Relaxed point defects in ZnGeTeO6 (P42nm)

Each is one defect in a periodic cell, named by the atoms that it adds and removes. Nearby atoms may have rearranged, and its site needn't be the most stable one. Unless it was free, the lattice is the bulk crystal's, which may come from another functional.

Zn in place of one Te atom (Ge10O60Te9Zn11, charge -4), loosely relaxed in r2SCAN:
90
Lattice="4.5714 0 -8.9619 9.1428 4.5714 0 4.5714 -9.1428 0" pbc="T T T"
Zn 18.278 -4.569 -8.957
O 10.627 -3.193 -8.953
O 12.347 -1.487 -8.952
O 10.523 -7.647 -8.944
O 12.227 -5.931 -8.944
Te 11.433 -6.842 -7.46
Te 6.851 -2.271 -7.499
Te 11.429 -2.282 -7.479
Te 16.012 -2.304 -7.473
Te 11.417 2.271 -7.485
O 8.21 -8.23 -7.423
O 10.05 -5.468 -7.361
O 14.607 -5.498 -7.4
O 12.781 -3.665 -7.366
O 8.237 -3.64 -7.418
O 5.481 -0.932 -7.429
O 10.088 -0.899 -7.426
O 14.633 -0.937 -7.416
O 8.247 0.939 -7.422
O 12.806 0.898 -7.404
O 7.756 -5.876 -6.104
O 5.961 -3.268 -6.12
O 10.489 -3.193 -6.073
O 15.027 -3.201 -6.108
O 7.83 -1.368 -6.125
O 12.37 -1.361 -6.077
O 10.509 1.348 -6.065
O 5.946 1.37 -6.107
O 12.335 3.192 -6.127
O 12.351 -5.923 -6.041
Ge 13.708 -4.583 -5.999
Ge 9.118 -4.541 -6.007
Ge 9.149 0.009 -6.046
Ge 13.739 -0.02 -6.017
Ge 4.574 -0.006 -5.914
O 8.268 -8.265 -4.648
O 5.439 -0.893 -4.644
O 8.297 0.838 -4.551
Zn 6.94 -6.942 -4.477
O 5.44 -5.464 -4.531
O 9.969 -5.373 -4.521
O 8.276 -3.675 -4.525
O 12.869 -3.711 -4.519
Zn 11.432 -2.281 -4.491
Zn 6.784 -2.2 -4.494
O 9.99 -0.857 -4.545
O 12.89 0.809 -4.531
Zn 11.529 2.36 -4.456
O 9.991 3.733 -4.528
Zn 6.755 2.208 -4.447
Te 4.61 -4.591 -3.001
Te 13.728 -4.567 -2.992
Te 9.107 -4.549 -2.993
Zn 4.566 0.002 -3.015
Te 9.13 -0.002 -3.018
O 5.885 -7.747 -2.923
O 7.731 -5.867 -2.921
O 12.366 -5.895 -2.935
O 5.983 -3.27 -2.93
O 10.502 -3.191 -2.931
O 3.141 -1.441 -2.873
O 7.831 -1.394 -2.934
O 12.36 -1.381 -2.931
O 10.491 1.324 -2.945
O 5.997 1.444 -2.867
O 5.507 -5.544 -1.594
O 10.06 -5.425 -1.583
O 3.655 -3.717 -1.592
O 8.207 -3.59 -1.592
O 12.765 -3.624 -1.592
Ge 2.317 -2.274 -1.569
O 10.092 -0.945 -1.611
O 8.255 0.926 -1.585
Ge 6.828 2.27 -1.562
O 10.032 3.642 -1.571
Ge 6.904 -6.909 -1.505
Ge 11.427 -2.284 -1.537
Ge 6.807 -2.228 -1.52
O 5.569 -0.997 -1.521
O 3.575 1.007 -1.521
Zn 4.561 0 -0.182
O 10.603 1.423 -0.063
O 7.682 3.127 -0.054
O 3.125 -6.009 -0.034
Zn 4.599 -4.596 -0.009
Zn 9.115 -4.543 -0.005
O 10.574 -3.125 -0.036
O 3.139 -1.452 -0.03
Zn 9.158 -0.004 -0.024
O 6.006 1.436 -0.015

Zn in place of one Te atom (Ge10O60Te9Zn11, charge -3, atomic moments summing to 0.9 μB), loosely relaxed in r2SCAN:
90
Lattice="4.5714 0 -8.9619 9.1428 4.5714 0 4.5714 -9.1428 0" pbc="T T T"
O 10.545 -7.667 -8.958
O 12.242 -5.956 -8.959
Te 11.435 -6.848 -7.466
Te 6.857 -2.278 -7.5
Te 11.426 -2.28 -7.48
Te 16.008 -2.295 -7.476
Te 11.417 2.275 -7.488
O 8.219 -8.227 -7.414
O 10.053 -5.477 -7.369
O 14.611 -5.492 -7.397
O 8.228 -3.655 -7.407
O 12.79 -3.655 -7.373
O 5.48 -0.93 -7.421
O 10.07 -0.906 -7.424
O 14.637 -0.925 -7.405
O 8.244 0.931 -7.421
O 12.807 0.908 -7.4
O 7.773 -5.908 -6.085
O 5.945 -3.238 -6.1
O 10.491 -3.197 -6.078
O 15.056 -3.211 -6.091
O 7.802 -1.359 -6.106
O 12.364 -1.355 -6.081
O 5.94 1.36 -6.104
O 10.51 1.351 -6.068
O 12.342 3.202 -6.12
O 12.348 -5.926 -6.05
Ge 13.705 -4.583 -6
Ge 9.127 -4.548 -6.004
Ge 4.575 -0.007 -5.967
Ge 9.151 0.01 -6.036
Ge 13.73 -0.013 -6.011
O 8.297 -8.296 -4.609
O 5.416 -0.86 -4.608
Zn 6.931 -6.932 -4.476
O 5.438 -5.457 -4.529
O 9.974 -5.376 -4.52
O 8.277 -3.685 -4.523
O 12.873 -3.709 -4.521
Zn 11.432 -2.281 -4.491
Zn 6.794 -2.21 -4.493
O 9.984 -0.859 -4.54
O 8.297 0.84 -4.547
O 12.885 0.813 -4.527
Zn 11.515 2.351 -4.457
O 9.989 3.731 -4.53
Zn 6.768 2.217 -4.447
Te 4.603 -4.592 -2.998
Te 13.726 -4.569 -2.994
Te 9.113 -4.549 -2.991
Zn 4.571 0 -3.02
Te 9.132 -0.001 -3.012
O 5.905 -7.756 -2.93
O 7.747 -5.891 -2.927
O 12.364 -5.894 -2.931
O 5.968 -3.249 -2.938
O 10.503 -3.191 -2.929
O 3.144 -1.442 -2.882
O 7.809 -1.383 -2.939
O 12.357 -1.379 -2.929
O 10.493 1.325 -2.939
O 5.994 1.445 -2.874
O 5.518 -5.54 -1.599
O 10.061 -5.429 -1.582
O 3.654 -3.713 -1.589
O 8.197 -3.597 -1.597
O 12.775 -3.618 -1.595
Ge 2.319 -2.272 -1.571
O 5.544 -0.976 -1.552
O 10.081 -0.95 -1.606
O 8.25 0.928 -1.586
O 3.594 0.977 -1.551
Ge 6.827 2.271 -1.563
O 10.038 3.642 -1.576
Ge 6.909 -6.913 -1.516
Ge 11.427 -2.283 -1.537
Ge 6.803 -2.227 -1.531
Zn 4.566 0 -0.148
O 10.601 1.427 -0.058
O 7.682 3.13 -0.052
O 3.129 -6.009 -0.031
Zn 4.601 -4.597 -0.011
Zn 13.706 -4.573 -0.008
Zn 9.117 -4.546 -0.007
O 6.04 -3.171 -0.005
O 10.576 -3.126 -0.031
O 3.141 -1.45 -0.026
O 7.75 -1.469 -0.004
Zn 9.152 0.002 -0.021
O 6.006 1.436 -0.017

Zn in place of one Ge atom (Ge9O60Te10Zn11, charge -2), loosely relaxed in r2SCAN:
90
Lattice="4.5714 0 -8.9619 9.1428 4.5714 0 4.5714 -9.1428 0" pbc="T T T"
Zn 4.57 0.004 -8.928
O 8.169 -8.168 -7.502
Te 11.441 -6.835 -7.468
Te 6.851 -2.282 -7.511
Te 11.431 -2.287 -7.483
Te 16.013 -2.291 -7.506
O 5.546 -0.981 -7.51
Te 11.418 2.268 -7.474
O 14.614 -5.492 -7.417
O 10.071 -5.443 -7.415
O 8.233 -3.643 -7.405
O 12.8 -3.637 -7.404
O 10.063 -0.936 -7.405
O 14.63 -0.93 -7.408
O 8.245 0.927 -7.416
O 12.79 0.875 -7.419
O 7.777 -5.902 -6.09
O 12.391 -5.88 -6.079
O 5.941 -3.239 -6.092
O 10.5 -3.214 -6.08
O 15.058 -3.202 -6.087
O 7.8 -1.366 -6.092
O 12.363 -1.358 -6.081
O 10.47 1.313 -6.085
O 5.992 1.436 -6.1
O 12.296 3.138 -6.105
Ge 9.132 -4.571 -6.021
Ge 13.738 -4.563 -6.012
Zn 4.582 -0.01 -6.004
Ge 9.124 -0.007 -6.024
Ge 13.729 0.001 -6.026
Zn 6.891 -6.885 -4.494
Zn 11.402 -6.868 -4.499
O 5.434 -5.439 -4.526
O 9.981 -5.401 -4.514
O 8.29 -3.708 -4.52
O 12.879 -3.714 -4.51
Zn 6.833 -2.26 -4.498
Zn 11.432 -2.287 -4.5
O 9.979 -0.857 -4.523
O 8.288 0.842 -4.518
O 12.882 0.828 -4.522
Zn 11.459 2.302 -4.506
O 9.998 3.734 -4.506
O 8.269 -8.257 -4.375
O 5.456 -0.882 -4.372
Te 4.592 -4.589 -3.01
Te 9.131 -4.558 -2.999
Te 13.716 -4.57 -2.989
Te 4.573 0.003 -2.997
Te 9.142 0.004 -3.01
O 5.918 -7.761 -2.897
O 7.758 -5.908 -2.897
O 12.345 -5.934 -2.928
O 5.966 -3.237 -2.909
O 10.508 -3.198 -2.931
O 3.193 -1.38 -2.894
O 7.799 -1.377 -2.906
O 12.355 -1.378 -2.934
O 5.954 1.388 -2.882
O 10.512 1.365 -2.944
O 5.499 -5.516 -1.597
O 10.075 -5.481 -1.605
O 3.654 -3.658 -1.632
O 8.216 -3.621 -1.598
O 12.768 -3.645 -1.598
O 5.509 -0.928 -1.569
O 10.081 -0.922 -1.628
O 3.645 0.932 -1.563
O 8.228 0.936 -1.605
O 10.064 3.632 -1.595
Ge 6.869 -6.87 -1.517
Ge 2.293 -2.297 -1.546
Ge 6.847 -2.27 -1.534
Ge 11.426 -2.278 -1.541
Ge 6.86 2.291 -1.527
O 3.095 -5.959 -0.074
O 10.533 -3.083 -0.074
O 3.184 -1.492 -0.071
O 10.627 1.379 -0.079
O 6.018 -7.683 -0.033
O 7.709 -5.987 -0.034
Zn 4.561 -4.561 -0.021
Zn 9.151 -4.558 -0.013
O 6.018 -3.136 -0.041
O 7.708 -1.44 -0.039
Zn 4.566 -0.012 -0.009
Zn 9.158 -0.01 -0.022
O 6.007 1.429 -0.036
O 7.694 3.119 -0.046

Zn in place of one Ge atom (Ge9O60Te10Zn11, charge -1, atomic moments summing to 0.9 μB), loosely relaxed in r2SCAN:
90
Lattice="4.5714 0 -8.9619 9.1428 4.5714 0 4.5714 -9.1428 0" pbc="T T T"
Zn 4.573 0.002 -8.951
Zn 9.141 -0.008 -8.954
O 8.187 -8.182 -7.488
Te 11.44 -6.834 -7.466
Te 6.853 -2.285 -7.505
Te 11.433 -2.289 -7.482
Te 16.01 -2.288 -7.507
O 5.529 -0.961 -7.49
Te 11.419 2.269 -7.472
O 14.617 -5.492 -7.418
O 10.068 -5.448 -7.417
O 8.226 -3.648 -7.402
O 12.811 -3.632 -7.404
O 10.054 -0.943 -7.4
O 14.636 -0.923 -7.404
O 8.241 0.924 -7.413
O 12.791 0.879 -7.419
O 7.786 -5.919 -6.086
O 12.389 -5.881 -6.081
O 5.932 -3.223 -6.085
O 10.502 -3.217 -6.08
O 15.077 -3.209 -6.083
O 7.783 -1.36 -6.083
O 12.361 -1.356 -6.081
O 10.472 1.313 -6.086
O 5.991 1.433 -6.094
O 12.298 3.141 -6.099
Ge 9.14 -4.571 -6.023
Ge 13.737 -4.567 -6.018
Zn 4.575 -0.001 -6.004
Ge 9.126 -0.004 -6.019
Ge 13.72 0 -6.027
Zn 6.883 -6.878 -4.497
Zn 11.413 -6.861 -4.5
O 5.434 -5.435 -4.527
O 9.98 -5.406 -4.517
O 8.29 -3.711 -4.521
O 12.885 -3.711 -4.514
Zn 6.838 -2.266 -4.498
Zn 11.431 -2.288 -4.5
O 9.975 -0.86 -4.521
O 8.285 0.841 -4.516
O 12.881 0.833 -4.523
Zn 11.449 2.295 -4.508
O 10.001 3.735 -4.509
O 8.29 -8.279 -4.408
O 5.432 -0.861 -4.405
Te 4.584 -4.586 -3.012
Te 9.139 -4.562 -3.002
Te 13.716 -4.572 -2.996
Te 9.142 0.005 -3.01
O 5.942 -7.767 -2.913
O 7.768 -5.931 -2.914
O 12.344 -5.934 -2.926
O 5.956 -3.215 -2.923
O 10.515 -3.203 -2.928
O 3.199 -1.37 -2.9
O 7.775 -1.371 -2.916
O 12.353 -1.376 -2.931
Te 4.573 0.002 -2.95
O 5.946 1.377 -2.891
O 10.514 1.368 -2.938
O 5.504 -5.502 -1.605
O 10.072 -5.492 -1.607
O 3.654 -3.648 -1.629
O 8.213 -3.634 -1.605
O 12.786 -3.638 -1.597
O 5.508 -0.938 -1.564
O 10.071 -0.929 -1.626
O 3.641 0.938 -1.56
O 8.223 0.933 -1.607
O 10.069 3.639 -1.596
Ge 6.86 -6.857 -1.516
Ge 2.29 -2.296 -1.543
Ge 6.858 -2.284 -1.529
Ge 11.426 -2.279 -1.54
Ge 6.862 2.29 -1.527
O 3.107 -5.968 -0.069
O 10.547 -3.097 -0.068
O 3.166 -1.475 -0.063
O 10.616 1.394 -0.069
O 6.017 -7.683 -0.036
O 7.706 -5.989 -0.036
Zn 4.563 -4.559 -0.021
Zn 9.151 -4.563 -0.014
O 6.019 -3.14 -0.042
O 7.708 -1.441 -0.04
Zn 9.152 -0.008 -0.021
O 6.01 1.428 -0.039
O 7.696 3.12 -0.045

Te in place of one O atom (Ge10O59Te11Zn10, charge +2), loosely relaxed in r2SCAN:
90
Lattice="4.5714 0 -8.9619 9.1428 4.5714 0 4.5714 -9.1428 0" pbc="T T T"
O 15.13 1.348 -8.96
Zn 13.599 -4.434 -8.926
Zn 8.908 -0.158 -8.948
Zn 13.789 -0.129 -8.883
Zn 4.873 0.026 -8.907
O 12.431 3.467 -8.782
Te 11.385 -2.25 -7.468
Te 16.054 -2.313 -7.462
O 8.352 -8.139 -7.381
Te 11.459 -6.822 -7.429
O 10.058 -5.512 -7.394
O 14.54 -5.452 -7.392
O 8.252 -3.65 -7.414
O 12.786 -3.557 -7.375
Te 6.831 -2.366 -7.43
O 14.634 -1.026 -7.359
O 10.022 -0.875 -7.437
O 8.304 0.987 -7.415
Te 11.367 2.248 -7.378
O 5.498 -0.988 -7.334
O 12.88 0.887 -7.339
O 7.795 -5.885 -6.072
O 15.156 -3.251 -6.074
O 10.486 -3.217 -6.081
O 7.773 -1.344 -6.097
O 12.289 -1.328 -6.063
O 5.992 1.303 -6.062
O 12.327 -5.872 -6.025
Ge 9.154 -4.571 -6.026
Ge 13.734 -4.532 -6.043
O 5.978 -3.309 -6.03
Ge 4.539 -0.03 -6.033
Ge 9.124 0 -5.993
Ge 13.711 -0.045 -5.992
O 12.296 3.216 -6.046
O 10.467 1.289 -5.921
O 8.272 -3.643 -4.57
O 5.269 -0.983 -4.559
O 10.057 3.713 -4.58
O 8.26 -8.309 -4.534
Zn 11.392 -6.865 -4.462
Zn 6.889 -6.807 -4.501
O 5.382 -5.488 -4.498
O 9.944 -5.395 -4.476
O 12.997 -3.64 -4.537
Zn 11.467 -2.321 -4.492
Zn 6.815 -2.245 -4.49
O 9.945 -0.96 -4.525
O 8.275 0.809 -4.467
O 12.882 0.812 -4.481
Zn 11.42 2.178 -4.461
Te 13.883 -4.553 -3.101
Te 9.048 -4.442 -3.052
Te 4.412 -0.147 -3.075
O 12.415 -5.83 -3.047
Te 4.573 -4.608 -2.984
Te 9.154 -0.114 -3.03
O 5.914 1.105 -3.038
O 6.022 -7.764 -2.865
O 7.77 -5.88 -2.905
O 5.964 -3.284 -2.93
O 10.522 -3.206 -2.93
O 3.014 -1.385 -2.905
O 12.357 -1.418 -2.88
O 7.649 -1.303 -2.883
O 10.489 1.257 -2.893
O 5.291 -1.121 -1.658
O 5.494 -5.531 -1.575
O 9.941 -5.34 -1.609
O 12.684 -3.804 -1.642
O 3.644 -3.65 -1.598
O 8.188 -3.54 -1.603
O 10.023 -1.012 -1.583
O 8.349 0.901 -1.573
O 3.735 0.963 -1.606
O 10.025 3.582 -1.623
Ge 6.913 -6.78 -1.497
Ge 2.208 -2.408 -1.499
Ge 6.773 -2.331 -1.523
Ge 11.401 -2.249 -1.514
Ge 11.718 -5.483 -1.409
Te 6.484 1.208 -1.16
O 7.601 -1.375 -0.059
O 6.11 -7.678 -0.034
O 3.134 -6.019 -0.042
O 7.73 -5.965 -0.011
Zn 4.572 -4.593 -0.003
O 5.995 -3.153 -0.012
O 10.644 -3.193 -0.043
O 2.995 -1.493 -0.034

Te in place of one O atom (Ge10O59Te11Zn10, charge +4), loosely relaxed in r2SCAN:
90
Lattice="4.5714 0 -8.9619 9.1428 4.5714 0 4.5714 -9.1428 0" pbc="T T T"
Zn 9.142 -4.621 -8.955
O 10.493 -3.155 -8.957
Zn 13.705 -0.27 -8.956
O 12.234 -5.861 -8.92
Zn 13.597 -4.363 -8.929
Zn 9.03 -0.22 -8.923
O 10.397 1.395 -8.784
O 8.154 -8.234 -7.452
O 14.697 -5.443 -7.46
Te 6.765 -2.287 -7.453
Te 11.353 -2.311 -7.452
Te 15.975 -2.261 -7.49
O 5.475 -0.859 -7.522
O 12.713 0.851 -7.458
Te 11.439 -6.824 -7.445
O 10.063 -5.471 -7.372
O 8.085 -3.691 -7.446
O 10.023 -0.919 -7.369
O 14.647 -0.876 -7.389
O 8.152 0.884 -7.407
Te 11.439 2.287 -7.425
O 12.733 -3.653 -7.343
O 7.802 -5.952 -6.09
O 12.437 -5.93 -6.067
Ge 13.766 -4.55 -6.057
O 5.795 -3.205 -6.116
O 10.406 -3.221 -6.058
O 15.027 -3.158 -6.108
O 7.741 -1.375 -6.103
O 12.318 -1.378 -6.087
Ge 4.56 0.022 -6.137
O 10.418 1.386 -6.062
O 12.397 3.163 -6.094
Ge 9.103 -4.592 -6.046
Ge 9.072 0.018 -6.033
Ge 13.626 -0.021 -6.031
O 5.905 1.407 -6.05
O 8.175 -8.413 -4.711
O 5.385 -0.98 -4.739
O 5.41 -5.419 -4.559
O 8.232 -3.734 -4.593
O 12.855 -3.7 -4.559
O 9.979 -0.834 -4.566
Zn 6.897 -6.857 -4.51
Zn 11.576 -6.683 -4.478
Zn 6.794 -2.363 -4.521
Zn 11.407 -2.292 -4.513
O 8.181 0.803 -4.464
O 12.771 0.808 -4.513
Zn 11.331 2.251 -4.508
O 10.062 3.822 -4.534
O 9.98 -5.432 -4.42
Te 4.546 -0.181 -3.261
Te 4.554 -4.618 -3.055
Te 13.768 -4.414 -3.077
Te 9.082 -0.158 -3.054
Te 9.044 -4.446 -3.042
O 12.346 -1.412 -2.951
O 6.082 -7.776 -2.859
O 7.812 -5.926 -2.928
O 5.816 -3.171 -2.933
O 10.453 -3.173 -2.923
O 3.133 -1.417 -2.934
O 7.713 -1.447 -2.944
O 10.231 1.502 -2.776
O 7.996 3.18 -2.838
O 12.776 -3.608 -1.654
O 5.488 -5.474 -1.622
O 3.578 -3.773 -1.62
O 8.09 -3.619 -1.622
O 10.089 -0.929 -1.639
O 8.083 0.738 -1.62
Te 5.676 1.925 -1.631
O 10.073 3.709 -1.561
Ge 6.87 -6.699 -1.467
O 9.952 -5.347 -1.524
Ge 2.435 -2.409 -1.547
Ge 6.731 -2.306 -1.495
Ge 11.427 -2.272 -1.543
O 5.501 -0.933 -1.543
O 3.845 1.264 -1.374
Ge 8.84 2.35 -1.355
O 10.302 1.553 -0.199
O 10.543 -3.077 -0.062
O 3.085 -1.564 -0.055
O 7.746 3.051 -0.077
Zn 4.541 -8.846 -0.029
O 6.054 -7.627 -0.044
O 3.134 -6.022 -0.049
O 7.657 -1.53 -0.016

Te in place of one O atom (Ge10O59Te11Zn10, charge +6), loosely relaxed in r2SCAN:
90
Lattice="4.5714 0 -8.9619 9.1428 4.5714 0 4.5714 -9.1428 0" pbc="T T T"
Zn 9.132 -4.626 -8.947
Zn 13.599 -4.395 -8.94
Zn 13.709 -0.316 -8.94
Zn 9.036 -0.156 -8.931
O 10.316 1.432 -8.795
Te 11.456 -6.836 -7.484
O 14.721 -5.419 -7.451
Te 11.334 -2.3 -7.473
Te 15.974 -2.266 -7.484
O 5.439 -0.87 -7.494
O 12.704 0.889 -7.466
O 8.146 -8.269 -7.404
O 10.102 -5.464 -7.409
O 8.065 -3.69 -7.436
O 12.724 -3.647 -7.376
Te 6.769 -2.273 -7.422
O 9.994 -0.919 -7.382
O 14.659 -0.854 -7.368
O 8.137 0.855 -7.411
Te 11.418 2.293 -7.369
O 10.483 -7.729 -6.065
O 7.835 -5.976 -6.095
O 12.463 -5.943 -6.111
Ge 13.749 -4.53 -6.053
O 5.754 -3.152 -6.083
O 10.402 -3.22 -6.08
O 15.039 -3.161 -6.079
O 7.707 -1.36 -6.059
O 12.308 -1.363 -6.114
Ge 4.59 0.047 -6.073
Ge 9.118 -4.602 -6.048
Ge 9.056 -0.004 -6.031
Ge 13.614 -0.005 -6.026
O 10.392 1.386 -6.05
O 12.403 3.192 -6.026
O 5.397 -5.392 -4.561
O 8.23 -3.738 -4.605
O 12.828 -3.711 -4.563
O 9.989 -0.832 -4.568
O 8.284 -8.306 -4.52
Zn 6.864 -6.793 -4.516
Zn 11.581 -6.691 -4.531
Zn 6.764 -2.383 -4.503
Zn 11.402 -2.294 -4.526
O 5.457 -0.81 -4.538
O 8.193 0.794 -4.453
O 12.741 0.811 -4.499
Zn 11.25 2.192 -4.471
O 10.045 3.814 -4.519
O 9.996 -5.435 -4.436
Te 4.529 -4.628 -3.051
Te 9.047 -4.452 -3.066
Te 13.747 -4.407 -3.074
Te 4.399 -0.213 -3.108
Te 9.074 -0.199 -3.056
O 6.06 -7.769 -2.886
O 7.776 -5.893 -2.94
O 10.438 -3.161 -2.928
O 5.763 -3.138 -2.916
O 3.068 -1.466 -2.897
O 7.729 -1.495 -2.942
O 12.349 -1.439 -2.947
O 7.999 3.138 -2.842
O 10.235 1.492 -2.726
O 5.521 -0.801 -1.685
O 3.948 1.105 -1.737
O 5.48 -5.464 -1.621
O 3.566 -3.81 -1.595
O 8.095 -3.653 -1.619
O 12.749 -3.643 -1.636
O 10.095 -0.923 -1.629
O 8.097 0.73 -1.608
Te 6.061 2.05 -1.581
Ge 6.841 -6.686 -1.529
O 9.976 -5.338 -1.55
Ge 2.452 -2.463 -1.472
Ge 6.765 -2.352 -1.526
Ge 11.418 -2.287 -1.536
O 10.063 3.738 -1.545
Ge 8.952 2.31 -1.4
O 7.614 2.931 -0.251
O 10.299 1.553 -0.171
O 6.098 -7.656 -0.094
O 7.589 -1.474 -0.061
Zn 4.556 -8.803 -0.002
O 3.147 -6.05 -0.043
O 7.775 -5.992 -0.044
O 5.873 -3.106 -0.044
O 10.526 -3.078 -0.048
O 3.099 -1.541 -0.042

Te in place of one O atom (Ge10O59Te11Zn10, charge +5, atomic moments summing to 0.8 μB), loosely relaxed in r2SCAN:
90
Lattice="4.5714 0 -8.9619 9.1428 4.5714 0 4.5714 -9.1428 0" pbc="T T T"
Zn 9.137 -4.628 -8.957
Zn 13.591 -4.375 -8.935
Zn 13.709 -0.292 -8.948
Zn 9.01 -0.164 -8.925
O 10.322 1.413 -8.765
Te 11.444 -6.828 -7.463
O 14.708 -5.43 -7.452
Te 11.34 -2.303 -7.465
Te 15.974 -2.267 -7.489
O 5.441 -0.875 -7.513
O 12.706 0.87 -7.463
O 8.14 -8.268 -7.427
O 10.087 -5.459 -7.395
O 8.07 -3.693 -7.446
O 12.721 -3.654 -7.358
Te 6.763 -2.281 -7.442
O 10.007 -0.913 -7.379
O 14.655 -0.865 -7.38
O 8.136 0.868 -7.397
Te 11.42 2.283 -7.384
O 10.473 -7.731 -6.061
O 7.824 -5.968 -6.098
O 12.45 -5.938 -6.089
Ge 9.107 -4.594 -6.051
Ge 13.753 -4.54 -6.053
O 5.771 -3.18 -6.104
O 10.399 -3.215 -6.072
O 15.029 -3.159 -6.094
O 7.722 -1.37 -6.086
O 12.312 -1.37 -6.101
Ge 4.572 0.029 -6.095
O 12.395 3.174 -6.061
Ge 9.064 0.002 -6.032
Ge 13.62 -0.014 -6.028
O 10.404 1.387 -6.039
O 5.402 -0.911 -4.652
O 8.219 -8.356 -4.611
O 5.406 -5.406 -4.562
O 8.226 -3.733 -4.605
O 12.836 -3.708 -4.561
O 9.984 -0.835 -4.566
Zn 6.877 -6.821 -4.514
Zn 11.569 -6.694 -4.511
Zn 6.767 -2.371 -4.515
Zn 11.405 -2.294 -4.52
O 8.187 0.794 -4.458
O 12.758 0.805 -4.5
Zn 11.317 2.239 -4.476
O 10.055 3.818 -4.527
O 9.989 -5.428 -4.433
Te 4.512 -0.148 -3.154
Te 9.037 -4.445 -3.063
Te 13.757 -4.411 -3.078
Te 9.077 -0.184 -3.056
Te 4.548 -4.628 -3.048
O 6.06 -7.768 -2.878
O 7.789 -5.901 -2.94
O 5.793 -3.158 -2.922
O 10.439 -3.162 -2.928
O 7.718 -1.472 -2.944
O 3.133 -1.402 -2.903
O 12.356 -1.434 -2.948
O 8.006 3.152 -2.846
O 10.238 1.51 -2.745
O 5.497 -5.477 -1.62
O 3.569 -3.791 -1.609
O 8.093 -3.636 -1.621
O 12.754 -3.639 -1.642
O 5.509 -0.878 -1.582
O 10.098 -0.922 -1.636
O 8.096 0.729 -1.617
O 3.892 1.183 -1.563
Te 5.932 2.01 -1.578
O 10.067 3.731 -1.551
Ge 6.877 -6.713 -1.504
O 9.962 -5.335 -1.542
Ge 2.466 -2.417 -1.517
Ge 6.748 -2.329 -1.512
Ge 11.423 -2.284 -1.541
Ge 8.922 2.318 -1.393
O 10.304 1.556 -0.195
O 7.631 2.945 -0.211
O 6.081 -7.643 -0.067
O 10.527 -3.076 -0.057
Zn 4.555 -8.819 -0.013
O 3.146 -6.046 -0.048
O 7.737 -5.942 -0.002
O 5.893 -3.127 -0.023
O 3.094 -1.549 -0.043
O 7.628 -1.505 -0.039

Te in place of one Zn atom (Ge10O60Te11Zn9, charge +4), loosely relaxed in r2SCAN:
90
Lattice="4.5714 0 -8.9619 9.1428 4.5714 0 4.5714 -9.1428 0" pbc="T T T"
O 8.273 -8.265 -7.514
Te 6.946 -2.388 -7.491
Te 11.429 -2.279 -7.488
Te 15.922 -2.18 -7.514
O 5.438 -0.883 -7.506
Te 11.472 -6.854 -7.416
O 10.094 -5.535 -7.401
O 14.637 -5.484 -7.438
O 8.266 -3.728 -7.407
O 12.811 -3.653 -7.425
O 10.05 -0.906 -7.393
O 14.603 -0.838 -7.415
O 8.226 0.913 -7.416
O 12.775 0.968 -7.392
Te 11.389 2.277 -7.408
O 7.838 -5.989 -6.129
O 12.394 -5.92 -6.06
Ge 13.73 -4.543 -6.065
O 5.893 -3.159 -6.111
O 10.514 -3.221 -6.092
O 15.134 -3.23 -6.139
O 7.725 -1.339 -6.112
O 12.36 -1.344 -6.094
O 5.913 1.314 -6.085
O 12.359 3.254 -6.076
Ge 9.199 -4.592 -6.005
Ge 9.131 -0.018 -6.006
Ge 13.678 0.023 -6.002
O 10.47 1.365 -6.043
Ge 4.57 -0.008 -5.914
O 5.434 -5.424 -4.552
O 12.886 -3.683 -4.56
O 10.02 3.733 -4.561
O 8.274 -8.307 -4.498
Zn 11.418 -6.862 -4.488
Zn 6.874 -6.838 -4.528
O 10.025 -5.417 -4.516
O 8.322 -3.73 -4.542
Zn 6.867 -2.312 -4.484
Zn 11.412 -2.247 -4.503
O 5.398 -0.882 -4.495
O 9.97 -0.832 -4.505
O 12.864 0.837 -4.497
O 8.267 0.857 -4.537
Zn 11.446 2.263 -4.453
Te 13.725 -4.562 -3.111
O 7.812 -5.944 -2.96
Te 4.611 -4.606 -3.014
Te 9.166 -4.552 -3.014
Te 4.553 -0.019 -2.972
Te 9.098 0.032 -3.013
O 5.941 -7.808 -2.934
O 12.372 -5.892 -2.928
O 5.946 -3.22 -2.914
O 10.581 -3.214 -2.897
O 3.14 -1.353 -2.868
O 7.763 -1.356 -2.916
O 12.387 -1.428 -2.899
O 5.908 1.368 -2.943
O 10.463 1.434 -2.882
Ge 6.916 -6.835 -1.609
O 5.537 -5.557 -1.614
O 10.091 -5.496 -1.598
O 3.675 -3.714 -1.595
O 8.23 -3.646 -1.613
O 5.491 -0.929 -1.589
O 10.037 -0.856 -1.597
O 3.632 0.933 -1.576
O 8.176 0.989 -1.612
Ge 6.808 2.277 -1.598
O 12.841 -3.674 -1.489
Ge 2.379 -2.405 -1.513
Ge 6.861 -2.289 -1.534
Ge 11.332 -2.166 -1.535
O 10.031 3.683 -1.483
O 3.138 -5.994 -0.054
O 10.578 -3.103 -0.054
O 5.944 -7.792 -0.034
O 7.65 -6.089 -0.044
Zn 4.667 -4.614 -0.021
Zn 9.108 -4.569 -0.036
Te 13.718 -4.569 -0.019
O 6.024 -3.138 -0.042
O 3.143 -1.466 -0.035
O 7.693 -1.427 -0.043
Zn 4.615 -0.004 -0.005
Zn 9.047 0.054 -0.021
O 10.581 1.426 -0.034
O 6.071 1.52 -0.039
O 7.777 3.222 -0.035
